Relaxed structures from a DFT study of Sb on Si's site at the 90° Shockley partial in Si (Fd-3m)

They can include metastable forms and reference structures, such as a clean host or a free molecule. Learned potentials proposed many of the starting structures, and made any amorphous part.

The defect in the dipole's cell (SbSi575, charge +1), relaxed in r2SCAN:
576
Lattice="18.8433 -18.9121 -0.0004 21.0148 18.9121 -0.0003 0 0 15.3992" pbc="T T T"
Si 23.083 -12.992 0.045
Si 18.673 -12.201 0.042
Si 25.255 -12.16 0.036
Si 11.931 -9.843 0.034
Si 14.17 -9.045 0.001
Si 9.705 -5.782 0.048
Si 30.722 5.806 0.046
Si 28.494 9.866 0.033
Si 15.174 12.163 0.033
Si 21.754 12.214 0.041
Si 17.345 13 0.044
Si 21.007 -16.15 0.106
Si 16.558 -15.346 0.096
Si 16.457 -12.987 0.051
Si 7.475 -6.648 0.054
Si 9.694 -3.367 0.069
Si 31.801 -2.917 0.117
Si 5.066 -2.745 0.112
Si 35.362 2.76 0.109
Si 8.646 2.897 0.129
Si 30.736 3.389 0.065
Si 4.34 3.568 0.104
Si 32.953 6.67 0.053
Si 23.968 13.003 0.05
Si 17.247 15.353 0.1
Si 23.87 15.362 0.096
Si 19.421 16.163 0.105
Si 37.946 -0.392 0.198
Si 2.481 0.405 0.198
Si 4.738 -0.39 0.265
Si 35.688 0.403 0.261
Si 31.413 -0.628 0.488
Si 9.089 0.62 0.535
Si 29.139 -0.722 1.237
Si 11.358 0.628 1.423
Si 15.739 -0.396 1.687
Si 22.381 -0.386 1.741
Si 18 0.396 1.749
Si 24.635 0.419 1.661
Si 26.37 -5.932 1.838
Si 26.427 -3.592 1.789
Si 13.147 -3.471 1.823
Si 19.892 -3.543 1.822
Si 28.657 -2.95 1.768
Si 15.447 -2.74 1.816
Si 22.127 -2.739 1.808
Si 18.282 2.745 1.812
Si 24.967 2.763 1.823
Si 11.775 2.909 1.783
Si 27.264 3.526 1.801
Si 13.99 3.594 1.8
Si 20.518 3.553 1.823
Si 14.054 5.932 1.84
Si 15.294 -9.835 1.93
Si 21.946 -9.845 1.916
Si 28.521 -9.8 1.862
Si 17.526 -9.054 1.917
Si 24.143 -9.041 1.904
Si 30.743 -6.795 1.856
Si 17.556 -6.691 1.874
Si 24.162 -6.697 1.861
Si 13.085 -5.85 1.879
Si 19.789 -5.903 1.863
Si 20.629 5.912 1.864
Si 27.334 5.9 1.87
Si 16.259 6.701 1.863
Si 22.861 6.707 1.874
Si 9.686 6.796 1.858
Si 16.283 9.045 1.905
Si 22.897 9.069 1.917
Si 11.905 9.801 1.862
Si 18.478 9.854 1.916
Si 25.128 9.855 1.93
Si 17.696 -16.14 2.029
Si 19.893 -15.348 2.023
Si 13.094 -13.01 1.983
Si 19.786 -12.993 1.973
Si 15.321 -12.206 1.97
Si 21.984 -12.199 1.964
Si 10.817 -9.017 1.96
Si 10.827 -6.613 1.961
Si 32.923 -5.994 1.966
Si 6.318 -5.881 1.984
Si 32.871 -3.664 2.039
Si 6.244 -3.51 2.024
Si 34.994 -2.76 2.037
Si 8.465 -2.646 2.031
Si 31.965 2.665 2.023
Si 5.438 2.769 2.039
Si 34.188 3.529 2.021
Si 7.566 3.66 2.041
Si 7.507 5.991 1.967
Si 29.601 6.644 1.957
Si 29.611 9.047 1.959
Si 18.443 12.208 1.963
Si 25.106 12.225 1.97
Si 20.64 13.005 1.972
Si 20.535 15.36 2.022
Si 22.732 16.155 2.029
Si 1.411 -0.398 2.117
Si 39.018 0.412 2.115
Si 34.622 -0.414 2.213
Si 5.805 0.423 2.213
Si 8.085 -0.309 2.394
Si 32.337 0.325 2.384
Si 12.371 -0.303 3.417
Sb 28.027 0.323 3.384
Si 25.539 -0.458 3.606
Si 14.665 0.406 3.588
Si 29.664 -3.754 3.735
Si 23.169 -3.555 3.741
Si 16.549 -3.538 3.747
Si 18.81 -2.75 3.744
Si 25.396 -2.8 3.719
Si 12.023 -2.645 3.74
Si 19.073 -0.399 3.681
Si 21.326 0.413 3.682
Si 14.996 2.748 3.716
Si 21.601 2.763 3.745
Si 17.218 3.539 3.74
Si 23.86 3.56 3.749
Si 10.773 3.757 3.733
Si 18.635 -9.844 3.848
Si 25.225 -9.826 3.835
Si 20.849 -9.055 3.837
Si 27.423 -9.052 3.789
Si 14.198 -6.661 3.809
Si 20.873 -6.7 3.794
Si 27.427 -6.732 3.769
Si 29.648 -6.061 3.769
Si 16.453 -5.9 3.794
Si 23.087 -5.907 3.783
Si 28.425 2.862 3.756
Si 17.324 5.895 3.783
Si 23.968 5.922 3.795
Si 10.78 6.061 3.771
Si 12.999 6.736 3.769
Si 19.537 6.701 3.794
Si 26.221 6.689 3.81
Si 13.004 9.055 3.789
Si 19.571 9.059 3.836
Si 15.201 9.829 3.835
Si 21.785 9.855 3.848
Si 16.558 -15.346 3.946
Si 16.456 -12.988 3.901
Si 23.083 -12.991 3.895
Si 18.671 -12.203 3.892
Si 25.256 -12.159 3.886
Si 11.935 -9.834 3.885
Si 14.174 -9.04 3.851
Si 7.475 -6.649 3.904
Si 9.706 -5.783 3.899
Si 9.694 -3.367 3.919
Si 30.778 3.426 3.925
Si 30.732 5.835 3.899
Si 32.964 6.684 3.904
Si 26.254 9.069 3.851
Si 28.494 9.865 3.885
Si 15.174 12.162 3.886
Si 21.754 12.214 3.891
Si 17.345 13 3.894
Si 23.969 13.003 3.901
Si 23.871 15.362 3.946
Si 21.007 -16.15 3.956
Si 31.792 -2.899 3.977
Si 5.067 -2.745 3.962
Si 37.949 -0.392 4.046
Si 2.481 0.405 4.048
Si 35.362 2.76 3.961
Si 8.646 2.897 3.978
Si 4.34 3.569 3.954
Si 17.247 15.353 3.953
Si 19.422 16.163 3.955
Si 4.738 -0.39 4.114
Si 35.692 0.405 4.111
Si 31.376 -0.621 4.392
Si 9.089 0.62 4.384
Si 11.358 0.628 5.273
Si 29.156 -0.673 5.408
Si 15.739 -0.396 5.538
Si 28.648 -2.942 5.644
Si 22.378 -0.389 5.612
Si 18 0.396 5.6
Si 24.629 0.42 5.583
Si 11.775 2.91 5.632
Si 13.99 3.594 5.649
Si 28.521 -9.8 5.712
Si 30.742 -6.794 5.707
Si 17.556 -6.691 5.725
Si 24.16 -6.699 5.714
Si 13.085 -5.85 5.729
Si 19.789 -5.903 5.715
Si 26.369 -5.935 5.692
Si 26.424 -3.596 5.662
Si 13.147 -3.471 5.673
Si 19.891 -3.544 5.675
Si 15.447 -2.74 5.667
Si 22.127 -2.741 5.667
Si 18.282 2.744 5.662
Si 24.963 2.765 5.666
Si 27.258 3.524 5.71
Si 20.517 3.554 5.675
Si 14.054 5.932 5.689
Si 20.629 5.912 5.714
Si 27.335 5.899 5.741
Si 16.259 6.701 5.713
Si 22.861 6.707 5.726
Si 9.686 6.796 5.707
Si 11.905 9.802 5.711
Si 13.096 -13.008 5.836
Si 19.786 -12.993 5.823
Si 15.323 -12.205 5.821
Si 21.984 -12.199 5.814
Si 15.295 -9.834 5.781
Si 21.945 -9.846 5.767
Si 17.527 -9.054 5.768
Si 10.817 -9.017 5.812
Si 24.142 -9.042 5.756
Si 10.827 -6.613 5.812
Si 32.921 -5.989 5.816
Si 6.318 -5.881 5.835
Si 7.507 5.991 5.817
Si 29.6 6.644 5.817
Si 16.284 9.044 5.755
Si 29.611 9.047 5.812
Si 22.898 9.069 5.768
Si 18.478 9.854 5.766
Si 25.128 9.855 5.782
Si 18.444 12.208 5.813
Si 25.106 12.225 5.82
Si 20.64 13.005 5.822
Si 17.696 -16.141 5.879
Si 19.893 -15.348 5.872
Si 32.866 -3.658 5.894
Si 6.245 -3.51 5.873
Si 34.993 -2.759 5.888
Si 8.465 -2.646 5.881
Si 31.972 2.668 5.892
Si 5.438 2.769 5.889
Si 34.192 3.532 5.875
Si 7.566 3.66 5.891
Si 20.536 15.36 5.872
Si 22.732 16.155 5.879
Si 1.411 -0.398 5.966
Si 39.018 0.412 5.965
Si 34.638 -0.411 6.064
Si 5.805 0.423 6.063
Si 8.085 -0.309 6.243
Si 32.363 0.33 6.248
Si 12.371 -0.303 7.268
Si 28.038 0.325 7.301
Si 25.747 -0.402 7.449
Si 14.665 0.405 7.438
Si 19.068 -0.4 7.535
Si 21.317 0.413 7.543
Si 27.422 -9.056 7.64
Si 20.882 -6.692 7.645
Si 27.425 -6.736 7.622
Si 29.648 -6.072 7.625
Si 16.451 -5.901 7.645
Si 23.097 -5.89 7.634
Si 29.658 -3.77 7.596
Si 16.547 -3.539 7.598
Si 23.195 -3.534 7.594
Si 18.807 -2.751 7.597
Si 25.417 -2.744 7.575
Si 12.023 -2.644 7.59
Si 14.996 2.748 7.566
Si 28.406 2.667 7.599
Si 21.603 2.763 7.596
Si 17.218 3.539 7.591
Si 23.865 3.556 7.604
Si 10.773 3.757 7.583
Si 17.324 5.894 7.632
Si 23.968 5.92 7.646
Si 10.779 6.061 7.621
Si 12.999 6.736 7.619
Si 19.537 6.701 7.644
Si 13.004 9.056 7.639
Si 23.082 -12.992 7.745
Si 18.673 -12.2 7.742
Si 25.255 -12.161 7.736
Si 11.931 -9.842 7.736
Si 18.638 -9.841 7.698
Si 25.225 -9.828 7.686
Si 14.17 -9.045 7.702
Si 20.853 -9.049 7.687
Si 14.196 -6.664 7.659
Si 9.705 -5.782 7.749
Si 26.219 6.696 7.67
Si 19.572 9.059 7.686
Si 26.253 9.073 7.705
Si 15.2 9.83 7.684
Si 21.786 9.854 7.698
Si 28.494 9.867 7.737
Si 15.174 12.164 7.735
Si 21.755 12.214 7.741
Si 17.345 13 7.744
Si 21.007 -16.15 7.805
Si 16.56 -15.345 7.797
Si 16.458 -12.986 7.752
Si 7.475 -6.648 7.755
Si 9.694 -3.367 7.769
Si 31.78 -2.892 7.825
Si 5.067 -2.745 7.811
Si 35.365 2.761 7.813
Si 8.646 2.898 7.828
Si 30.736 3.391 7.774
Si 4.34 3.568 7.803
Si 30.722 5.807 7.751
Si 32.953 6.671 7.755
Si 23.969 13.003 7.751
Si 17.247 15.353 7.802
Si 23.871 15.362 7.796
Si 19.422 16.163 7.805
Si 37.953 -0.392 7.898
Si 2.482 0.405 7.897
Si 4.739 -0.39 7.964
Si 35.698 0.405 7.965
Si 31.34 -0.611 8.227
Si 9.088 0.62 8.234
Si 29.07 -0.622 9.133
Si 11.357 0.628 9.122
Si 15.737 -0.396 9.389
Si 24.67 0.409 9.395
Si 26.37 -5.928 9.541
Si 26.432 -3.59 9.503
Si 13.146 -3.472 9.523
Si 19.896 -3.542 9.524
Si 28.647 -2.905 9.483
Si 15.445 -2.741 9.517
Si 22.132 -2.735 9.514
Si 22.408 -0.386 9.451
Si 17.997 0.396 9.453
Si 18.283 2.744 9.512
Si 24.972 2.754 9.518
Si 11.775 2.909 9.482
Si 27.272 3.49 9.529
Si 13.99 3.594 9.499
Si 20.518 3.553 9.525
Si 14.054 5.931 9.538
Si 15.295 -9.835 9.631
Si 21.947 -9.844 9.617
Si 28.521 -9.801 9.562
Si 17.527 -9.053 9.618
Si 24.143 -9.039 9.605
Si 30.744 -6.798 9.56
Si 17.558 -6.691 9.574
Si 24.163 -6.696 9.564
Si 13.084 -5.852 9.579
Si 19.791 -5.901 9.565
Si 20.629 5.912 9.565
Si 27.339 5.872 9.581
Si 16.259 6.701 9.561
Si 22.861 6.705 9.576
Si 9.686 6.795 9.558
Si 16.284 9.043 9.603
Si 22.897 9.069 9.618
Si 11.906 9.799 9.563
Si 18.478 9.853 9.615
Si 25.127 9.857 9.634
Si 17.698 -16.14 9.729
Si 19.895 -15.347 9.723
Si 13.094 -13.012 9.685
Si 19.787 -12.992 9.673
Si 15.321 -12.206 9.67
Si 21.985 -12.198 9.664
Si 10.815 -9.02 9.661
Si 10.826 -6.616 9.662
Si 32.92 -5.987 9.664
Si 6.318 -5.881 9.685
Si 32.863 -3.655 9.737
Si 6.244 -3.509 9.724
Si 34.991 -2.76 9.736
Si 8.465 -2.646 9.731
Si 31.964 2.661 9.732
Si 5.437 2.769 9.739
Si 34.185 3.528 9.722
Si 7.566 3.66 9.741
Si 7.507 5.991 9.667
Si 29.597 6.637 9.663
Si 29.61 9.041 9.661
Si 18.445 12.207 9.661
Si 25.105 12.226 9.671
Si 20.641 13.004 9.672
Si 20.538 15.36 9.721
Si 22.733 16.155 9.728
Si 1.415 -0.397 9.816
Si 39.024 0.413 9.814
Si 34.626 -0.413 9.909
Si 5.804 0.423 9.913
Si 8.084 -0.309 10.094
Si 32.346 0.323 10.084
Si 12.369 -0.304 11.117
Si 28.043 0.318 11.111
Si 25.751 -0.397 11.29
Si 14.662 0.406 11.287
Si 29.655 -3.754 11.43
Si 16.548 -3.539 11.447
Si 23.2 -3.531 11.441
Si 18.809 -2.75 11.444
Si 25.423 -2.74 11.417
Si 12.022 -2.645 11.44
Si 19.077 -0.4 11.381
Si 21.333 0.411 11.381
Si 14.996 2.748 11.416
Si 28.402 2.659 11.441
Si 21.607 2.761 11.445
Si 17.218 3.54 11.44
Si 23.868 3.552 11.448
Si 10.772 3.756 11.433
Si 18.639 -9.84 11.548
Si 25.226 -9.826 11.535
Si 27.422 -9.053 11.489
Si 20.853 -9.048 11.536
Si 14.197 -6.665 11.508
Si 20.883 -6.69 11.494
Si 27.426 -6.733 11.469
Si 29.646 -6.059 11.469
Si 16.451 -5.901 11.494
Si 23.098 -5.888 11.483
Si 17.323 5.895 11.482
Si 23.97 5.915 11.494
Si 10.78 6.061 11.471
Si 13 6.733 11.468
Si 19.537 6.701 11.494
Si 26.224 6.682 11.509
Si 13.006 9.051 11.488
Si 19.571 9.059 11.536
Si 15.201 9.828 11.532
Si 21.785 9.854 11.548
Si 16.559 -15.345 11.645
Si 16.458 -12.986 11.601
Si 23.083 -12.992 11.595
Si 18.673 -12.2 11.591
Si 25.255 -12.16 11.586
Si 11.93 -9.844 11.585
Si 14.17 -9.045 11.551
Si 7.474 -6.65 11.604
Si 9.705 -5.784 11.598
Si 9.694 -3.368 11.619
Si 30.731 3.386 11.617
Si 30.721 5.802 11.598
Si 32.951 6.669 11.603
Si 26.255 9.064 11.551
Si 28.494 9.864 11.585
Si 15.176 12.161 11.58
Si 21.754 12.214 11.591
Si 17.346 12.999 11.592
Si 23.968 13.005 11.6
Si 17.25 15.352 11.648
Si 23.87 15.363 11.646
Si 21.008 -16.15 11.656
Si 31.781 -2.892 11.673
Si 5.066 -2.745 11.662
Si 37.953 -0.392 11.743
Si 2.481 0.405 11.749
Si 35.363 2.761 11.659
Si 8.646 2.897 11.678
Si 4.34 3.568 11.654
Si 19.424 16.163 11.653
Si 4.738 -0.39 11.815
Si 35.699 0.406 11.804
Si 31.341 -0.612 12.069
Si 9.088 0.619 12.084
Si 29.068 -0.622 12.95
Si 11.357 0.628 12.973
Si 15.737 -0.396 13.235
Si 24.67 0.409 13.237
Si 26.435 -3.589 13.347
Si 28.65 -2.903 13.327
Si 22.408 -0.386 13.299
Si 17.997 0.396 13.296
Si 11.775 2.909 13.332
Si 13.99 3.594 13.349
Si 28.521 -9.801 13.411
Si 30.746 -6.801 13.399
Si 17.558 -6.691 13.424
Si 24.164 -6.695 13.412
Si 13.084 -5.852 13.428
Si 19.791 -5.901 13.414
Si 26.37 -5.928 13.388
Si 13.146 -3.472 13.372
Si 19.896 -3.542 13.372
Si 15.445 -2.741 13.365
Si 22.132 -2.735 13.36
Si 18.283 2.745 13.361
Si 24.973 2.753 13.367
Si 27.273 3.489 13.371
Si 20.519 3.553 13.372
Si 14.054 5.931 13.39
Si 20.629 5.912 13.413
Si 27.339 5.871 13.429
Si 16.259 6.701 13.412
Si 22.861 6.705 13.423
Si 9.686 6.795 13.407
Si 11.907 9.797 13.409
Si 13.095 -13.011 13.533
Si 19.787 -12.992 13.522
Si 15.321 -12.205 13.519
Si 21.984 -12.198 13.513
Si 15.295 -9.835 13.48
Si 21.947 -9.844 13.466
Si 17.527 -9.053 13.467
Si 10.815 -9.02 13.51
Si 24.143 -9.039 13.455
Si 10.826 -6.616 13.511
Si 32.924 -5.995 13.509
Si 6.317 -5.881 13.534
Si 7.507 5.991 13.516
Si 29.597 6.636 13.509
Si 16.283 9.045 13.454
Si 29.61 9.041 13.51
Si 22.898 9.068 13.467
Si 18.478 9.854 13.466
Si 25.127 9.857 13.477
Si 18.444 12.208 13.512
Si 25.105 12.226 13.518
Si 20.64 13.005 13.522
Si 17.696 -16.14 13.578
Si 19.893 -15.347 13.572
Si 32.873 -3.665 13.575
Si 6.244 -3.51 13.573
Si 34.997 -2.762 13.582
Si 8.465 -2.646 13.581
Si 31.966 2.665 13.575
Si 5.438 2.769 13.589
Si 34.187 3.53 13.571
Si 7.566 3.66 13.591
Si 20.536 15.361 13.571
Si 22.731 16.155 13.579
Si 1.41 -0.397 13.667
Si 34.64 -0.413 13.749
Si 39.016 0.412 13.665
Si 5.805 0.423 13.763
Si 8.084 -0.309 13.944
Si 32.369 0.328 13.907
Si 28.033 0.33 14.92
Si 12.371 -0.303 14.967
Si 25.745 -0.402 15.135
Si 14.665 0.406 15.137
Si 19.068 -0.4 15.226
Si 21.319 0.413 15.22
Si 27.423 -9.054 15.338
Si 20.882 -6.691 15.343
Si 27.427 -6.734 15.316
Si 29.651 -6.074 15.312
Si 16.451 -5.901 15.343
Si 23.097 -5.89 15.331
Si 29.67 -3.772 15.262
Si 16.547 -3.539 15.296
Si 23.196 -3.533 15.288
Si 18.807 -2.751 15.292
Si 25.418 -2.744 15.259
Si 12.023 -2.644 15.289
Si 14.996 2.748 15.266
Si 28.408 2.666 15.288
Si 21.605 2.763 15.294
Si 17.218 3.539 15.289
Si 23.868 3.554 15.295
Si 10.773 3.757 15.283
Si 17.324 5.895 15.332
Si 23.969 5.918 15.344
Si 10.78 6.061 15.32
Si 12.999 6.736 15.319
Si 19.537 6.701 15.343
Si 26.219 6.696 15.348
Si 13.004 9.056 15.338
Si 18.638 -9.841 15.397
Si 25.225 -9.827 15.384
Si 20.853 -9.049 15.386
Si 14.196 -6.665 15.358
Si 19.571 9.059 15.385
Si 26.253 9.073 15.397
Si 15.201 9.83 15.384
Si 21.785 9.854 15.397
